Relaxed structures: Fm-3m Ni(111) on P63/mmc Mg(0001)

7 cells of Ni(111) on 4 of Mg(0001), with [3-1-2] along [11-20]; the film is strained by −3.2% and −3.2% in the plane and +3.5% along its normal. The learned potential PET-MAD placed the film on the substrate, for up to three pairs of terminations. DFT then relaxed up to 6 Å on each side of the interface, with the rest of the substrate held and the rest of the film rigid, and the same atoms of each slab alone.

The interface (Mg20Ni42), relaxed in r2SCAN+rVV10:
62
Lattice="6.2835 0 0 -3.1418 5.4417 0 0 0 36" pbc="T T F"
Mg 1.571 0.907 6.548
Mg 4.713 0.907 6.548
Mg 0 3.628 6.548
Mg 3.142 3.628 6.548
Mg 0.001 1.813 9.164
Mg 3.143 1.813 9.164
Mg -1.57 4.534 9.164
Mg 1.572 4.534 9.164
Mg 1.571 0.907 11.761
Mg 4.713 0.907 11.761
Mg 0 3.628 11.761
Mg 3.142 3.628 11.761
Mg -0.015 1.8 14.34
Mg 3.128 1.827 14.338
Mg -1.561 4.532 14.339
Mg 1.565 4.534 14.323
Mg 1.562 0.904 16.898
Mg 4.633 0.873 16.914
Mg 0.062 3.588 16.914
Mg 3.14 3.707 16.912
Ni 1.557 4.505 19.015
Ni 2.924 0.606 19.07
Ni 1.102 2.195 19.077
Ni -2.499 5.268 19.07
Ni 5.179 1.415 19.224
Ni 3.353 2.907 19.21
Ni -0.725 3.74 19.217
Ni 1.558 0.88 21.127
Ni 5.599 0.093 21.164
Ni 3.803 1.645 21.202
Ni -0.228 2.443 21.205
Ni 1.998 3.215 21.161
Ni -2.046 3.993 21.2
Ni 0.217 4.773 21.162
Ni 4.253 0.36 23.215
Ni 0.215 1.138 23.205
Ni 2.452 1.917 23.204
Ni 4.7 2.695 23.221
Ni 0.662 3.476 23.215
Ni 2.901 4.25 23.215
Ni -1.134 5.031 23.204
Ni 2.905 0.627 25.246
Ni 5.149 1.404 25.246
Ni 1.109 2.182 25.246
Ni 3.353 2.959 25.246
Ni -0.686 3.736 25.246
Ni 1.558 4.514 25.246
Ni -2.481 5.291 25.246
Ni 5.598 0.109 27.319
Ni 1.558 0.886 27.319
Ni 3.802 1.663 27.319
Ni -0.237 2.441 27.319
Ni 2.007 3.218 27.319
Ni -2.032 3.995 27.319
Ni 0.212 4.773 27.319
Ni 4.251 0.368 29.392
Ni 0.212 1.145 29.392
Ni 2.456 1.922 29.392
Ni 4.7 2.7 29.392
Ni 0.66 3.477 29.392
Ni 2.905 4.255 29.392
Ni -1.135 5.032 29.392

The strained slab of Fm-3m Ni(111) alone (Ni42), relaxed in r2SCAN+rVV10:
42
Lattice="6.2835 0 0 -3.1418 5.4417 0 0 0 24" pbc="T T F"
Ni 2.898 0.618 6.914
Ni 5.142 1.395 6.914
Ni 1.102 2.173 6.914
Ni 3.346 2.95 6.914
Ni -0.693 3.727 6.914
Ni 1.551 4.505 6.914
Ni -2.488 5.282 6.914
Ni 5.593 0.102 8.941
Ni 1.554 0.88 8.941
Ni 3.798 1.657 8.941
Ni -0.241 2.434 8.941
Ni 2.003 3.212 8.941
Ni -2.037 3.989 8.941
Ni 0.208 4.767 8.941
Ni 4.247 0.361 10.986
Ni 0.207 1.138 10.986
Ni 2.451 1.915 10.986
Ni 4.696 2.693 10.986
Ni 0.656 3.47 10.986
Ni 2.9 4.248 10.986
Ni -1.139 5.025 10.986
Ni 2.899 0.62 13.036
Ni 5.144 1.397 13.036
Ni 1.104 2.175 13.036
Ni 3.348 2.952 13.036
Ni -0.691 3.729 13.036
Ni 1.553 4.507 13.036
Ni -2.487 5.284 13.036
Ni 5.592 0.102 15.109
Ni 1.553 0.879 15.109
Ni 3.797 1.656 15.109
Ni -0.242 2.434 15.109
Ni 2.002 3.211 15.109
Ni -2.038 3.989 15.109
Ni 0.206 4.766 15.109
Ni 4.246 0.361 17.182
Ni 0.206 1.138 17.182
Ni 2.451 1.915 17.182
Ni 4.695 2.693 17.182
Ni 0.655 3.47 17.182
Ni 2.899 4.248 17.182
Ni -1.14 5.025 17.182
